Relaxed structures: Fd-3m LaNi2(100) on Fm-3m TaN(100)

2 cells of LaNi2(100) on 5 of TaN(100), with [010] along [01-3]; the film is strained by −4.6% and −4.6% in the plane and +6.2% along its normal. The learned potential PET-MAD placed the film on the substrate, for up to three pairs of terminations. DFT then relaxed up to 6 Å on each side of the interface, with the rest of the substrate held and the rest of the film rigid, and the same atoms of each slab alone.

The interface (14 La, 30 N, 28 Ni and 30 Ta atoms), relaxed in r2SCAN+rVV10:
102
Lattice="3.1032 6.2063 0 -6.2063 3.1032 0 0 0 40.32" pbc="T T F"
N -3.381 3.003 7.168
N -0.277 3.003 7.168
N -3.381 6.106 7.168
N -0.277 6.106 7.168
N 2.826 6.106 7.168
Ta -1.831 1.448 7.529
Ta -4.934 4.551 7.529
Ta -1.831 4.551 7.529
Ta 1.272 4.551 7.529
Ta -1.831 7.654 7.529
Ta -3.341 3.025 9.454
Ta -0.238 3.025 9.454
Ta -3.341 6.128 9.454
Ta -0.238 6.128 9.454
Ta 2.865 6.128 9.454
N -1.789 1.476 9.705
N -4.892 4.58 9.705
N -1.789 4.58 9.705
N 1.314 4.58 9.705
N -1.789 7.683 9.705
N -3.404 3.011 11.709
N -0.301 3.011 11.709
N -3.404 6.114 11.709
N -0.301 6.114 11.709
N 2.802 6.114 11.709
Ta -1.844 1.462 11.92
Ta -4.947 4.565 11.92
Ta -1.844 4.565 11.92
Ta 1.259 4.565 11.92
Ta -1.844 7.668 11.92
Ta 0.003 0.121 13.906
Ta -3.1 3.221 13.906
Ta -0.01 3.214 13.902
Ta -3.091 6.304 13.906
Ta -0.005 6.331 13.907
N -1.568 1.649 14.237
N -4.675 4.763 14.244
N 1.535 4.762 14.198
N -1.552 4.755 14.29
N -1.583 7.866 14.269
N -3.169 3.181 16.06
N -0.051 3.158 16.184
N -3.186 6.245 16.174
N -0.015 6.286 16.24
N 2.964 6.267 16.192
Ta 1.459 4.668 16.359
Ta -1.62 1.681 16.498
Ta -4.728 4.654 16.456
Ta -1.65 4.691 16.485
Ta -1.589 7.857 16.466
Ta -3.05 6.373 18.362
Ta -6.038 3.143 18.453
Ta -0.093 3.156 18.461
N 1.533 4.759 18.483
Ta -0.199 6.182 18.455
N -1.555 1.446 18.67
Ta -3.055 3.146 18.661
N -4.632 4.82 18.736
N -1.531 7.791 18.907
N -1.661 4.75 18.985
Ni 1.224 4.638 20.366
Ni -1.1 3.941 20.743
Ni -2.425 8.178 20.757
La -1.485 1.068 21.177
Ni -3.441 2.87 21.165
La -3.737 5.369 21.229
Ni -0.336 5.304 22.589
Ni 0.264 2.891 22.683
Ni -5.141 3.641 22.79
Ni -1.155 7.47 22.778
La 2.333 4.835 23.36
La -2.266 3.344 23.572
Ni -0.405 1.339 24.602
Ni -4.259 5.244 24.571
Ni -1.937 5.98 24.574
Ni 0.436 6.76 24.59
La -4.652 2.473 25.488
La 0.091 4.088 25.505
Ni -1.904 2.117 26.501
Ni -2.679 4.445 26.502
Ni 1.976 5.997 26.502
Ni -3.456 6.772 26.501
La 0.811 1.729 27.468
La -0.74 6.383 27.468
Ni -3.46 2.891 28.427
Ni -1.138 3.665 28.423
Ni 1.195 4.443 28.427
Ni -2.689 8.32 28.423
La -1.516 0.956 29.358
La -3.068 5.61 29.358
Ni 0.408 2.914 30.364
Ni -5.009 3.649 30.367
Ni -0.354 5.201 30.367
Ni -1.143 7.568 30.364
La -2.303 3.277 31.32
La 2.352 4.829 31.32
Ni -0.341 1.346 32.177
Ni -4.258 5.213 32.17
Ni -1.892 6.001 32.177
Ni 0.397 6.765 32.17
La -4.628 2.509 33.358
La 0.027 4.061 33.358

The strained slab of Fd-3m LaNi2(100) alone (14 La and 28 Ni atoms), relaxed in r2SCAN+rVV10:
42
Lattice="3.1032 6.2063 0 -6.2063 3.1032 0 0 0 25.6" pbc="T T F"
La -3.244 5.489 6.546
La 1.41 7.041 6.546
Ni -3.649 2.764 6.672
Ni -1.281 3.55 6.672
Ni 1.006 4.316 6.672
Ni -2.832 8.205 6.672
Ni 0.269 2.715 8.327
Ni -5.199 3.6 8.327
Ni -0.545 5.152 8.327
Ni -1.282 7.37 8.327
La -2.464 3.161 9.142
La 2.19 4.713 9.142
Ni -0.532 1.219 10.211
Ni -4.399 5.101 10.21
Ni -2.083 5.873 10.211
Ni 0.256 6.653 10.21
La -0.136 3.936 11.135
La -1.688 8.591 11.135
Ni -2.077 1.997 12.124
Ni -2.852 4.325 12.124
Ni 1.803 5.877 12.124
Ni -3.628 6.651 12.124
La 0.639 1.608 13.09
La -0.913 6.263 13.09
Ni -3.633 2.771 14.049
Ni -1.31 3.545 14.045
Ni 1.022 4.323 14.049
Ni -2.862 8.2 14.045
La -3.241 5.49 14.981
La 1.414 7.042 14.981
Ni 0.236 2.793 15.987
Ni -5.181 3.529 15.989
Ni -0.527 5.08 15.989
Ni -1.316 7.448 15.987
La -2.476 3.157 16.942
La 2.179 4.709 16.942
Ni -0.514 1.226 17.8
Ni -4.431 5.093 17.793
Ni -2.065 5.881 17.8
Ni 0.224 6.645 17.793
La -0.146 3.941 18.98
La -1.697 8.595 18.98

The interface (14 La, 30 N, 28 Ni and 30 Ta atoms), relaxed in r2SCAN+rVV10:
102
Lattice="3.1032 6.2063 0 -6.2063 3.1032 0 0 0 40.32" pbc="T T F"
N -3.381 3.003 6.658
N -0.277 3.003 6.658
N -3.381 6.106 6.658
N -0.277 6.106 6.658
N 2.826 6.106 6.658
Ta -1.831 1.448 7.019
Ta -4.934 4.551 7.019
Ta -1.831 4.551 7.019
Ta 1.272 4.551 7.019
Ta -1.831 7.654 7.019
Ta -3.341 3.025 8.944
Ta -0.238 3.025 8.944
Ta -3.341 6.128 8.944
Ta -0.238 6.128 8.944
Ta 2.865 6.128 8.944
N -1.789 1.476 9.195
N -4.892 4.58 9.195
N -1.789 4.58 9.195
N 1.314 4.58 9.195
N -1.789 7.683 9.195
N -3.404 3.011 11.199
N -0.301 3.011 11.199
N -3.404 6.114 11.199
N -0.301 6.114 11.199
N 2.802 6.114 11.199
Ta -1.844 1.462 11.41
Ta -4.947 4.565 11.41
Ta -1.844 4.565 11.41
Ta 1.259 4.565 11.41
Ta -1.844 7.668 11.41
Ta 0.028 0.104 13.383
Ta -3.098 3.224 13.386
Ta 0.016 3.226 13.398
Ta -3.098 6.321 13.398
Ta -0.002 6.308 13.406
N -1.547 1.659 13.643
N -4.665 4.762 13.727
N -1.56 7.857 13.739
N -1.57 4.744 13.77
N 1.545 4.768 13.767
N -0.104 0.098 15.632
N -3.159 3.118 15.646
N -0.018 3.102 15.687
N -3.18 6.256 15.719
N -0.138 6.307 15.67
Ta -1.666 1.576 15.819
Ta -4.699 4.63 15.94
Ta 1.479 4.715 15.945
Ta -1.624 4.692 15.951
Ta -1.693 7.866 15.952
Ta -3.128 3.212 17.918
Ta -0.17 3.295 17.913
Ta 0.053 6.119 17.912
Ta 3.024 6.203 17.917
N -1.595 1.604 17.97
Ta -3.149 6.245 17.974
N -4.816 4.754 18.134
N -1.493 7.769 18.143
N 1.501 4.64 18.345
N -1.604 4.771 18.377
Ni -2.104 4.272 20.123
Ni 1.977 5.102 20.105
La -5.149 4.975 20.583
La -1.196 7.49 20.588
Ni -2.06 2.698 22.021
Ni 1.891 6.653 22.025
Ni -2.808 5.122 22.205
Ni -3.564 7.329 22.2
La -0.075 4.675 22.392
La -4.748 3.129 23.18
Ni -0.466 2 23.877
Ni 0.291 7.348 23.876
Ni -4.39 5.847 23.998
Ni -1.989 6.605 23.998
La -2.251 3.914 24.835
La 2.08 5.424 24.843
Ni 0.299 3.492 25.863
Ni -5.135 4.271 25.874
Ni -0.474 5.85 25.862
Ni -1.244 8.175 25.871
La -1.638 1.566 26.852
La -3.189 6.221 26.852
Ni -3.595 3.501 27.778
Ni -1.238 4.287 27.78
Ni 1.06 5.052 27.778
Ni -2.789 8.942 27.78
La 0.688 2.349 28.844
La -0.863 7.003 28.844
Ni -2.043 2.775 29.61
Ni -2.786 5.006 29.626
Ni 1.868 6.558 29.626
Ni -3.595 7.43 29.61
Ni -0.533 1.953 31.348
Ni -4.309 5.862 31.346
Ni -2.084 6.608 31.348
Ni 0.346 7.414 31.346
La -4.768 3.147 31.396
La -0.113 4.698 31.396
Ni 0.613 2.581 33.329
Ni -0.939 7.235 33.329
La -1.594 1.389 33.842
La -3.146 6.044 33.842

The strained slab of Fd-3m LaNi2(100) alone (14 La and 28 Ni atoms), relaxed in r2SCAN+rVV10:
42
Lattice="3.1032 6.2063 0 -6.2063 3.1032 0 0 0 26.88" pbc="T T F"
La 0.525 2.304 6.725
Ni -1.374 4.174 6.729
Ni 0.988 4.959 6.737
La -0.981 6.807 6.725
Ni -2.13 2.578 8.324
Ni -2.935 4.993 8.326
Ni 1.785 6.561 8.312
Ni -3.619 7.259 8.312
La -4.811 3.03 8.987
La -0.166 4.577 9.254
Ni -0.533 1.866 10.146
Ni -2.084 6.521 10.147
Ni -4.456 5.736 10.155
Ni 0.202 7.277 10.154
La -2.564 3.772 11.138
La 2.244 5.375 11.128
Ni 0.224 3.412 12.103
Ni -5.211 4.196 12.084
Ni -0.551 5.737 12.105
Ni -1.325 8.055 12.081
La -1.713 1.47 13.097
La -3.265 6.125 13.097
Ni -3.67 3.405 14.023
Ni -1.313 4.192 14.025
Ni 0.985 4.957 14.023
Ni -2.865 8.846 14.025
La 0.613 2.253 15.089
La -0.939 6.908 15.089
Ni -2.119 2.679 15.856
Ni -2.862 4.911 15.871
Ni 1.793 6.462 15.871
Ni -3.671 7.334 15.856
Ni -0.608 1.858 17.593
La -4.844 3.051 17.641
La -0.189 4.603 17.641
Ni -4.385 5.766 17.592
Ni -2.16 6.512 17.593
Ni 0.27 7.318 17.592
Ni 0.537 2.485 19.574
Ni -1.015 7.14 19.574
La -1.67 1.293 20.087
La -3.221 5.948 20.087

The interface (14 La, 30 N, 28 Ni and 30 Ta atoms), relaxed in r2SCAN+rVV10:
102
Lattice="3.1032 6.2063 0 -6.2063 3.1032 0 0 0 40.32" pbc="T T F"
N -3.381 3.003 7.162
N -0.277 3.003 7.162
N -3.381 6.106 7.162
N -0.277 6.106 7.162
N 2.826 6.106 7.162
Ta -1.831 1.448 7.523
Ta -4.934 4.551 7.523
Ta -1.831 4.551 7.523
Ta 1.272 4.551 7.523
Ta -1.831 7.654 7.523
Ta -3.341 3.025 9.448
Ta -0.238 3.025 9.448
Ta -3.341 6.128 9.448
Ta -0.238 6.128 9.448
Ta 2.865 6.128 9.448
N -1.789 1.476 9.699
N -4.892 4.58 9.699
N -1.789 4.58 9.699
N 1.314 4.58 9.699
N -1.789 7.683 9.699
N -3.404 3.011 11.703
N -0.301 3.011 11.703
N -3.404 6.114 11.703
N -0.301 6.114 11.703
N 2.802 6.114 11.703
Ta -1.844 1.462 11.914
Ta -4.947 4.565 11.914
Ta -1.844 4.565 11.914
Ta 1.259 4.565 11.914
Ta -1.844 7.668 11.914
Ta -0.002 0.141 13.898
Ta -3.093 3.244 13.91
Ta 0.005 3.233 13.884
Ta -3.1 6.339 13.891
Ta -0.012 6.36 13.907
N -4.672 4.773 14.238
N -1.56 4.786 14.247
N 1.524 4.786 14.215
N -1.564 1.678 14.259
N -1.58 7.879 14.277
N -0.082 3.16 16.13
N -0.057 0.034 16.187
N -3.159 3.203 16.174
N -3.22 6.284 16.178
N -0.047 6.306 16.184
Ta -1.625 4.727 16.427
Ta 1.469 4.718 16.402
Ta -1.632 1.639 16.475
Ta -4.764 4.706 16.47
Ta -1.611 7.812 16.475
Ta -0.009 3.301 18.369
Ta -2.912 6.29 18.434
Ta -0.19 0.241 18.483
Ta -3.327 3.123 18.499
N 1.423 4.876 18.545
N -1.736 1.656 18.711
N -1.496 4.791 18.688
N -4.648 4.864 18.656
N -1.543 7.776 18.767
Ta 0.061 6.25 19.476
La -4.501 5.367 21.044
La -1.517 3.163 21.17
Ni 1.163 6.27 21.533
La -2.138 8.194 21.5
Ni -1.117 5.878 22.094
Ni -0.2 1.095 22.669
Ni -2.901 4.451 22.869
La 0.997 4.483 23.843
La 0.049 7.624 24.221
Ni -2.432 6.602 24.295
Ni -3.084 8.974 24.596
Ni -0.629 2.121 24.711
Ni -1.437 4.376 24.695
La -4.236 4.609 25.147
Ni -3.846 7.426 26.404
Ni -1.527 8.242 26.446
Ni -2.288 2.822 26.501
Ni 0.089 3.622 26.496
La -0.351 0.873 27.306
La -1.903 5.528 27.306
Ni -3.842 3.588 28.271
Ni 0.812 5.14 28.271
Ni -4.617 5.917 28.272
Ni 0.037 7.469 28.272
La -1.127 3.199 29.247
La -2.678 7.854 29.247
Ni -5.382 4.366 30.17
Ni -3.083 5.132 30.172
Ni -0.727 5.918 30.17
Ni 1.572 6.684 30.172
La -3.453 2.425 31.23
La 1.202 3.977 31.23
Ni -0.718 1.981 32.017
Ni -1.53 4.413 32.018
Ni -2.27 6.636 32.017
Ni -3.082 9.068 32.018
Ni -2.27 2.81 33.686
Ni 0.02 3.58 33.686
Ni -3.822 7.465 33.686
Ni -1.532 8.234 33.686
La -4.222 4.756 33.775
La 0.433 6.308 33.775

The strained slab of Fd-3m LaNi2(100) alone (14 La and 28 Ni atoms), relaxed in r2SCAN+rVV10:
42
Lattice="3.1032 6.2063 0 -6.2063 3.1032 0 0 0 25.6" pbc="T T F"
La -2.743 3.222 6.53
La 1.907 4.772 6.529
Ni -0.595 0.626 7.82
Ni -4.465 4.508 7.819
Ni -2.146 5.281 7.82
Ni 0.19 6.058 7.819
La -0.152 3.199 8.693
La -1.705 7.855 8.688
Ni -2.907 3.698 9.644
Ni 1.748 5.25 9.644
Ni -2.15 1.427 9.652
Ni -3.701 6.082 9.652
La -5.585 3.97 10.693
La -0.931 5.524 10.693
Ni -3.671 2.108 11.594
Ni -1.342 2.884 11.594
Ni 0.983 3.659 11.595
Ni -2.894 7.539 11.594
La -3.298 4.865 12.593
La 1.357 6.417 12.593
Ni 0.194 2.151 13.559
Ni -5.237 2.926 13.559
Ni -0.583 4.478 13.559
Ni -1.358 6.806 13.559
La -2.521 2.537 14.534
La -4.073 7.192 14.534
Ni -0.57 0.601 15.457
Ni -4.478 4.47 15.459
Ni -2.122 5.255 15.457
Ni 0.177 6.022 15.459
La -0.193 3.315 16.517
La -1.744 7.97 16.517
Ni -2.113 1.319 17.304
Ni -2.925 3.751 17.305
Ni 1.729 5.303 17.305
Ni -3.664 5.974 17.304
Ni -3.665 2.148 18.973
Ni -1.375 2.917 18.973
Ni 0.99 3.699 18.973
Ni -2.927 7.572 18.973
La -5.617 4.094 19.062
La -0.962 5.645 19.062
